Relaxed crystal structures

Mn2CoB2 (P4/mbm), relaxed in r2SCAN:
{"group": "P4/mbm", "cell": {"a": 5.497, "c": 3.005}, "sites": [["Mn", "4h", 0.1749, 0.6749, 0.5], ["Co", "2a", 0, 0, 0], ["B", "4g", 0.3848, 0.8848, 0]]}

Mn2CuB2 (P4/mbm), relaxed in r2SCAN:
{"group": "P4/mbm", "cell": {"a": 5.513, "c": 3.079}, "sites": [["Mn", "4h", 0.1753, 0.6753, 0.5], ["Cu", "2a", 0, 0, 0], ["B", "4g", 0.3881, 0.8881, 0]]}

Mn2CuB2 (Cmmm), relaxed in r2SCAN:
{"group": "Cmmm", "cell": {"a": 2.952, "b": 10.39, "c": 3.117}, "sites": [["Mn", "4i", 0, 0.14, 0], ["Cu", "2c", 0.5, 0, 0.5], ["B", "4j", 0, 0.2952, 0.5]]}

Mn2PdB (Cmcm), relaxed in r2SCAN:
{"group": "Cmcm", "cell": {"a": 2.963, "b": 8.926, "c": 7.225}, "sites": [["Pd", "4c", 0, 0.0869, 0.25], ["Mn", "8f", 0, 0.3629, 0.0647], ["B", "4c", 0, 0.7649, 0.25]]}

Mn2PdB (Cmcm), relaxed in PBEsol:
{"group": "Cmcm", "cell": {"a": 3.15, "b": 8.119, "c": 6.643}, "sites": [["Pd", "4c", 0, 0.0625, 0.25], ["Mn", "8f", 0, 0.3513, 0.057], ["B", "4c", 0, 0.7733, 0.25]]}
